Relaxed point defects in KLi3SiO4 (I41/a)

Each is one defect in a periodic cell, named by the atoms that it adds and removes. Nearby atoms may have rearranged, and its site needn't be the most stable one. Unless it was free, the lattice is the bulk crystal's, which may come from another functional.

One interstitial O atom (K8Li24O33Si8), relaxed in r2SCAN with the lattice free:
73
Lattice="-5.6437 -5.573 -6.3956 5.5969 -5.5147 -6.4058 5.5853 -5.5046 6.3867" pbc="T T T"
O -0.826 -10.284 -10.431
Li -0.031 -9.823 -8.69
O 1.513 -8.72 -8.521
O -1.719 -7.894 -8.53
K 2.591 -10.97 -7.377
Li 3.856 -13.954 -7.339
O -1.061 -10.028 -7.057
Si -2.011 -8.688 -7.122
Si 1.847 -7.948 -7.111
O 3.446 -7.55 -7.141
O 0.91 -6.595 -7.05
O 1.687 -8.865 -5.761
O -1.865 -7.765 -5.774
Li 5.895 -15.561 -5.719
Li 5.206 -12.074 -5.711
O 3.494 -13.017 -5.623
Li 0.15 -9.992 -5.559
Li 3.959 -8.402 -5.488
Li -0.278 -6.671 -5.533
K 2.706 -5.412 -5.544
O 5.071 -9.958 -5.355
O 6.081 -6.576 -5.343
K 2.855 -10.866 -4.171
K -2.93 -5.669 -4.083
Li 0.121 -4.359 -4.111
Li 3.78 -14.12 -3.957
O 6.292 -11.834 -4.018
Si 5.906 -10.223 -3.961
Li -1.81 -8.566 -3.99
Li 1.656 -7.983 -4.026
Si 5.229 -6.315 -3.965
Li 7.306 -13.52 -3.943
O 7.251 -9.276 -3.924
O 3.895 -7.275 -3.933
O -0.662 -10.135 -3.792
O 0.568 -6.421 -3.801
O 5.032 -9.994 -2.596
O 6.094 -6.492 -2.584
O 1.038 -11.639 -2.457
Si 0.25 -10.098 -2.454
O 1.558 -9.156 -2.515
O -1.617 -7.335 -2.496
Li -1.546 -2.943 -2.45
Li 1.704 -2.568 -2.471
K 8.493 -11.059 -2.406
Li 4.02 -8.409 -2.382
Li 7.011 -8.156 -2.37
Si -0.337 -6.321 -2.431
K 2.685 -5.564 -2.366
O -0.814 -4.732 -2.375
Li 5.533 -12.439 -2.318
O -0.594 -10.055 -1.068
K 3.025 -11.114 -0.959
O 0.522 -6.534 -1.042
Li 1.626 -8.105 -0.917
Li 5.857 -10.043 -0.788
Li 5.275 -6.52 -0.783
O 2.033 -3.541 -0.788
Li 0.294 -4.449 -0.724
O 7.409 -8.826 -0.624
O 3.705 -7.705 -0.628
Li -0.486 -1.073 -0.603
O 4.585 -9.898 0.71
Si 3.563 -8.62 0.731
Si 7.541 -7.916 0.739
O 6.539 -6.619 0.707
O 1.973 -9.104 0.752
K 2.742 -5.63 0.812
Li 1.566 -2.642 0.893
O 7.343 -8.791 2.116
O 3.72 -7.75 2.108
Li 5.354 -6.74 2.235
O 5.645 -7.114 4.089
